Relaxed structures: Fm-3m NaCl(100) on R-3m CsICl2(12-32)

9 cells of NaCl(100) on 2 of CsICl2(12-32), with [013] along [10-1-2]; the film is strained by +3.8% and −1.3% in the plane and −0.2% along its normal. The learned potential PET-MAD placed the film on the substrate, for up to three pairs of terminations. DFT then relaxed up to 6 Å on each side of the interface, with the rest of the substrate held and the rest of the film rigid, and the same atoms of each slab alone.

The interface (103 Cl, 20 Cs, 20 I and 63 Na atoms), relaxed in r2SCAN+rVV10:
206
Lattice="-2.4612 8.5779 0 -14.0945 -8.5779 0 0 0 51.84" pbc="T T F"
Cl -8.747 -3.792 6.717
Cl -2.93 4.786 6.717
I -10.09 -1.761 7.439
I -4.274 6.817 7.439
Cs -14.234 -1.807 7.802
Cs -5.956 -1.807 7.802
Cl -11.431 0.281 8.262
Cl -3.153 0.281 8.262
Cl -13.28 -7.399 8.648
Cl -7.463 1.179 8.648
I -14.607 -5.406 9.481
I -8.79 3.172 9.481
Cs -10.421 -5.397 9.591
Cs -4.604 3.181 9.591
Cl -7.644 -3.369 10.367
Cl -1.827 5.209 10.367
Cl -12.277 -2.513 10.704
Cl -6.461 6.065 10.704
Cs -9.417 -0.416 11.449
Cs -1.139 -0.416 11.449
I -13.538 -0.435 11.524
I -5.26 -0.435 11.524
Cl -12.333 -6.939 12.318
Cl -6.516 1.639 12.318
Cl -11.158 2.466 12.641
Cl -2.88 2.466 12.641
Cs -14.095 -4.044 13.448
I -9.956 -4.044 13.448
Cs -8.278 4.534 13.448
I -4.139 4.534 13.448
Cl -11.214 -1.976 14.255
Cl -5.397 6.602 14.255
Cl -15.856 -1.149 14.577
Cl -7.579 -1.149 14.577
Cs -12.976 0.919 15.384
I -8.837 0.919 15.384
Cs -4.698 0.919 15.384
I -0.559 0.919 15.384
Cl -10.096 2.987 16.191
Cl -1.818 2.987 16.191
Cl -12.277 -4.764 16.514
Cl -6.46 3.814 16.514
I -13.535 -2.696 17.321
Cs -9.396 -2.696 17.321
I -5.257 -2.696 17.321
Cs -3.58 5.882 17.321
Cl -14.794 -0.628 18.128
Cl -6.516 -0.628 18.128
Cl -11.158 0.199 18.45
Cl -2.88 0.199 18.45
Cs -14.094 -6.311 19.257
I -12.417 2.267 19.257
Cs -8.278 2.267 19.257
I -4.139 2.267 19.257
Cl -11.214 -4.243 20.064
Cl -5.397 4.335 20.064
Cl -7.544 -3.414 20.393
Cl -1.705 5.184 20.385
I -8.804 -1.342 21.194
I -2.997 7.247 21.188
Cs -12.933 -1.384 21.296
Cs -4.7 -1.337 21.323
Cl -10.066 0.719 22.007
Cl -1.808 0.722 21.986
Cl -12.268 -7.016 22.291
Cl -6.497 1.65 22.324
Cs -3.597 3.744 23.014
Cs -9.424 -5.007 23.071
I -13.562 -4.998 23.255
I -7.796 3.673 23.265
Cl -14.865 -3.025 24.165
Cl -6.651 -2.926 24.163
Cl -10.805 -2.207 24.432
Cl -5.239 6.636 24.524
Cs -16.407 -0.013 24.968
I -12.213 -0.17 25.1
Cs -8.101 0.061 25.056
I -3.996 0.237 25.149
Cl -5.218 2.435 25.636
Cl -11.11 -6.7 25.764
Cl -14.366 -1.694 28.332
Cl -8.76 -1.71 28.254
Cl -0.414 1.063 28.267
Na -5.785 3.826 28.333
Na -14.386 -4.57 28.445
Cl -3.238 -1.841 28.446
Na -11.573 -1.708 28.4
Cl -8.581 3.888 28.358
Cl -3.021 3.909 28.408
Na -8.905 -4.608 28.464
Cl -11.656 -4.514 28.466
Na -5.972 -1.883 28.511
Cl -6.009 0.906 28.544
Na -3.22 1.035 28.457
Cl -11.366 1.142 28.536
Na -14.142 1.199 28.457
Na -2.997 6.711 28.581
Na -8.689 1.125 28.709
Cl -14.404 -4.621 31.206
Na -11.642 -4.593 31.22
Cl -8.871 -4.597 31.217
Na -8.787 -1.769 31.189
Cl -6.034 -1.816 31.242
Na -3.265 -1.81 31.213
Na -14.293 -1.748 31.178
Cl -11.539 -1.741 31.199
Cl -14.216 1.112 31.209
Cl -3.148 1.064 31.212
Na -0.405 1.098 31.175
Na -8.568 3.939 31.207
Cl -5.818 3.91 31.184
Na -3.067 3.923 31.202
Na -11.455 1.11 31.26
Cl -8.684 1.079 31.327
Na -5.91 1.057 31.261
Cl -2.956 6.81 31.256
Na -14.399 -4.632 34.001
Cl -11.639 -4.632 34.001
Na -8.88 -4.632 34.001
Cl -14.299 -1.772 34.001
Na -11.54 -1.772 34.001
Cl -8.78 -1.772 34.001
Na -6.021 -1.772 34.001
Cl -3.262 -1.772 34.001
Na -14.2 1.087 34.001
Cl -11.441 1.087 34.001
Na -8.681 1.087 34.001
Cl -5.922 1.087 34.001
Na -3.163 1.087 34.001
Cl -0.403 1.087 34.001
Cl -8.582 3.946 34.001
Na -5.822 3.946 34.001
Cl -3.063 3.946 34.001
Na -2.964 6.806 34.001
Cl -14.399 -4.632 36.77
Na -11.639 -4.632 36.77
Cl -8.88 -4.632 36.77
Na -14.299 -1.772 36.77
Cl -11.54 -1.772 36.77
Na -8.78 -1.772 36.77
Cl -6.021 -1.772 36.77
Na -3.262 -1.772 36.77
Cl -14.2 1.087 36.77
Na -11.441 1.087 36.77
Cl -8.681 1.087 36.77
Na -5.922 1.087 36.77
Cl -3.163 1.087 36.77
Na -0.403 1.087 36.77
Na -8.582 3.946 36.77
Cl -5.822 3.946 36.77
Na -3.063 3.946 36.77
Cl -2.964 6.806 36.77
Na -14.399 -4.632 39.539
Cl -11.639 -4.632 39.539
Na -8.88 -4.632 39.539
Cl -14.299 -1.772 39.539
Na -11.54 -1.772 39.539
Cl -8.78 -1.772 39.539
Na -6.021 -1.772 39.539
Cl -3.262 -1.772 39.539
Na -14.2 1.087 39.539
Cl -11.441 1.087 39.539
Na -8.681 1.087 39.539
Cl -5.922 1.087 39.539
Na -3.163 1.087 39.539
Cl -0.403 1.087 39.539
Cl -8.582 3.946 39.539
Na -5.822 3.946 39.539
Cl -3.063 3.946 39.539
Na -2.964 6.806 39.539
Cl -14.395 -4.632 42.296
Na -11.627 -4.624 42.326
Cl -8.876 -4.632 42.296
Na -14.287 -1.765 42.326
Cl -11.536 -1.773 42.296
Na -8.769 -1.765 42.326
Cl -6.017 -1.773 42.296
Na -3.25 -1.765 42.326
Cl -14.196 1.086 42.296
Na -11.429 1.095 42.326
Cl -8.677 1.086 42.296
Na -5.91 1.095 42.326
Cl -3.159 1.086 42.296
Na -0.391 1.095 42.326
Cl -5.819 3.945 42.296
Na -8.57 3.954 42.326
Na -3.051 3.954 42.326
Cl -2.96 6.805 42.296
Na -14.394 -4.63 45.023
Na -8.876 -4.63 45.023
Na -11.536 -1.77 45.023
Na -6.017 -1.77 45.023
Na -14.195 1.089 45.023
Na -8.677 1.089 45.023
Na -3.158 1.089 45.023
Na -5.818 3.948 45.023
Na -2.959 6.808 45.023
Cl -11.635 -4.632 45.128
Cl -14.295 -1.773 45.128
Cl -8.777 -1.773 45.128
Cl -3.258 -1.773 45.128
Cl -11.437 1.086 45.128
Cl -5.918 1.086 45.128
Cl -0.4 1.086 45.128
Cl -8.578 3.946 45.128
Cl -3.059 3.946 45.128

The strained slab of Fm-3m NaCl(100) alone (63 Cl and 63 Na atoms), relaxed in r2SCAN+rVV10:
126
Lattice="-2.4612 8.5779 0 -14.0945 -8.5779 0 0 0 30.24" pbc="T T F"
Cl -11.634 -4.622 6.766
Cl -14.293 -1.762 6.768
Cl -8.776 -1.763 6.767
Cl -3.257 -1.76 6.767
Cl -11.435 1.098 6.764
Cl -5.916 1.101 6.765
Cl -0.398 1.097 6.768
Cl -8.576 3.96 6.769
Cl -3.057 3.958 6.767
Na -14.392 -4.619 6.871
Na -8.875 -4.619 6.871
Na -11.534 -1.762 6.872
Na -6.017 -1.759 6.87
Na -14.195 1.106 6.871
Na -8.676 1.106 6.872
Na -3.155 1.096 6.871
Na -5.816 3.959 6.874
Na -2.958 6.811 6.87
Cl -14.395 -4.621 9.593
Na -11.636 -4.621 9.559
Cl -8.878 -4.624 9.594
Na -14.295 -1.763 9.557
Cl -11.537 -1.763 9.593
Na -8.777 -1.763 9.556
Cl -6.018 -1.759 9.592
Na -3.259 -1.76 9.557
Cl -14.196 1.097 9.594
Na -11.438 1.097 9.558
Cl -8.678 1.099 9.59
Na -5.917 1.102 9.557
Cl -3.161 1.099 9.593
Na -0.399 1.098 9.557
Na -8.578 3.962 9.558
Cl -5.819 3.959 9.594
Na -3.059 3.958 9.559
Cl -2.962 6.815 9.592
Na -14.398 -4.621 12.349
Cl -11.639 -4.621 12.349
Na -8.88 -4.621 12.349
Cl -14.299 -1.761 12.349
Na -11.54 -1.761 12.349
Cl -8.78 -1.761 12.349
Na -6.021 -1.761 12.349
Cl -3.262 -1.761 12.349
Na -14.2 1.098 12.349
Cl -11.44 1.098 12.349
Na -8.681 1.098 12.349
Cl -5.922 1.098 12.349
Na -3.162 1.098 12.349
Cl -0.403 1.098 12.349
Cl -8.582 3.957 12.349
Na -5.822 3.957 12.349
Cl -3.063 3.957 12.349
Na -2.964 6.817 12.349
Cl -14.398 -4.621 15.118
Na -11.639 -4.621 15.118
Cl -8.88 -4.621 15.118
Na -14.299 -1.761 15.118
Cl -11.54 -1.761 15.118
Na -8.78 -1.761 15.118
Cl -6.021 -1.761 15.118
Na -3.262 -1.761 15.118
Cl -14.2 1.098 15.118
Na -11.44 1.098 15.118
Cl -8.681 1.098 15.118
Na -5.922 1.098 15.118
Cl -3.162 1.098 15.118
Na -0.403 1.098 15.118
Na -8.582 3.957 15.118
Cl -5.822 3.957 15.118
Na -3.063 3.957 15.118
Cl -2.964 6.817 15.118
Na -14.398 -4.621 17.887
Cl -11.639 -4.621 17.887
Na -8.88 -4.621 17.887
Cl -14.299 -1.761 17.887
Na -11.54 -1.761 17.887
Cl -8.78 -1.761 17.887
Na -6.021 -1.761 17.887
Cl -3.262 -1.761 17.887
Na -14.2 1.098 17.887
Cl -11.44 1.098 17.887
Na -8.681 1.098 17.887
Cl -5.922 1.098 17.887
Na -3.162 1.098 17.887
Cl -0.403 1.098 17.887
Cl -8.582 3.957 17.887
Na -5.822 3.957 17.887
Cl -3.063 3.957 17.887
Na -2.964 6.817 17.887
Cl -14.395 -4.621 20.645
Cl -8.876 -4.621 20.645
Cl -11.536 -1.762 20.645
Cl -6.017 -1.762 20.645
Cl -14.196 1.097 20.645
Cl -8.677 1.097 20.645
Cl -3.159 1.097 20.645
Cl -5.819 3.956 20.645
Cl -2.96 6.816 20.645
Na -11.627 -4.613 20.675
Na -14.287 -1.754 20.675
Na -8.768 -1.754 20.675
Na -3.25 -1.754 20.675
Na -11.428 1.106 20.675
Na -5.91 1.106 20.675
Na -0.391 1.106 20.675
Na -8.57 3.965 20.675
Na -3.051 3.965 20.675
Na -14.394 -4.619 23.372
Na -8.875 -4.619 23.372
Na -11.535 -1.759 23.372
Na -6.017 -1.759 23.372
Na -14.195 1.1 23.372
Na -8.677 1.1 23.372
Na -3.158 1.1 23.372
Na -5.818 3.959 23.372
Na -2.959 6.819 23.372
Cl -11.635 -4.621 23.476
Cl -14.295 -1.762 23.476
Cl -8.777 -1.762 23.476
Cl -3.258 -1.762 23.476
Cl -11.436 1.097 23.476
Cl -5.918 1.097 23.476
Cl -0.399 1.097 23.476
Cl -8.578 3.957 23.476
Cl -3.059 3.957 23.476
